Relaxed structures: Al(001) on MgAl2O4(001) (spinel structure)

The metal film is strained to fit the substrate, and the learned potential PET-MAD placed it. DFT then relaxed the substrate's upper half and the film's two nearest planes, with the rest of the film rigid.

The substrate's slab alone (16 Al, 8 Mg and 32 O atoms), relaxed in r2SCAN+rVV10:
56
Lattice="5.7061 5.7061 0 -5.7061 5.7061 0 0 0 25.6273" pbc="T T F"
O 0 2.95 5.5
O 0.004 5.427 5.535
O -0.007 8.838 5.535
O -0.004 11.315 5.502
Mg -1.418 1.421 5.718
Mg 1.419 1.432 5.716
O -2.769 3.023 5.719
O 2.767 3.025 5.738
O -2.94 5.535 5.719
O 2.936 5.534 5.738
Al -1.378 4.291 5.783
Al 1.39 4.299 5.802
Al -1.391 9.967 5.802
Al 1.378 9.973 5.784
Mg -0.001 7.133 6.464
O -4.114 4.265 7.608
O -1.593 4.294 7.608
O 1.6 4.295 7.634
O 4.105 4.264 7.634
Al -2.826 5.7 7.714
O -4.065 7.128 7.731
O 4.064 7.136 7.731
Al 2.826 8.565 7.715
Al 2.828 5.705 7.757
O -1.541 7.128 7.762
O 1.539 7.137 7.762
Al -2.83 8.56 7.757
Mg 0 4.28 8.686
Mg 0 9.986 8.686
Al -1.424 1.452 9.616
O -2.848 5.819 9.613
O 2.85 5.922 9.643
Al -4.28 7.108 9.617
O -2.849 8.345 9.644
O 2.849 8.446 9.612
O 0.015 0.173 9.741
O -0.015 2.679 9.74
Al -1.42 7.106 9.66
Al 1.422 7.16 9.658
O -0.014 5.872 9.767
O 0.015 8.394 9.767
Mg -2.852 4.28 10.908
O -1.254 1.345 11.636
O 1.255 1.511 11.635
Al -0.019 2.888 11.571
Al -0.008 5.656 11.59
Al 0.015 8.608 11.591
Al 0.02 11.376 11.572
Mg 2.849 2.861 11.658
Mg 2.861 5.698 11.657
O 1.258 7.046 11.654
O -1.254 7.22 11.655
O -1.147 4.276 11.838
O 1.148 9.991 11.84
O 1.33 4.278 11.869
O -1.328 9.99 11.871

The strained film alone (32 Al atoms), relaxed in r2SCAN+rVV10:
32
Lattice="5.7061 5.7061 0 -5.7061 5.7061 0 0 0 25.6273" pbc="T T F"
Al 0.407 0.882 13.977
Al -2.446 3.735 13.977
Al 0.407 3.735 13.977
Al 3.26 3.735 13.977
Al -2.446 6.588 13.977
Al 0.407 6.588 13.977
Al 3.26 6.588 13.977
Al 0.407 9.441 13.977
Al -1.019 2.309 15.985
Al 1.834 2.309 15.985
Al -3.872 5.162 15.985
Al -1.019 5.162 15.985
Al 1.834 5.162 15.985
Al 4.687 5.162 15.985
Al -1.019 8.015 15.985
Al 1.834 8.015 15.985
Al 0.409 0.882 17.937
Al -2.444 3.735 17.937
Al 0.409 3.735 17.937
Al 3.262 3.735 17.937
Al -2.444 6.588 17.937
Al 0.409 6.588 17.937
Al 3.262 6.588 17.937
Al 0.409 9.441 17.937
Al -1.017 2.309 19.931
Al 1.836 2.309 19.931
Al -3.87 5.162 19.931
Al -1.017 5.162 19.931
Al 1.836 5.162 19.931
Al 4.689 5.162 19.931
Al -1.017 8.015 19.931
Al 1.836 8.015 19.931
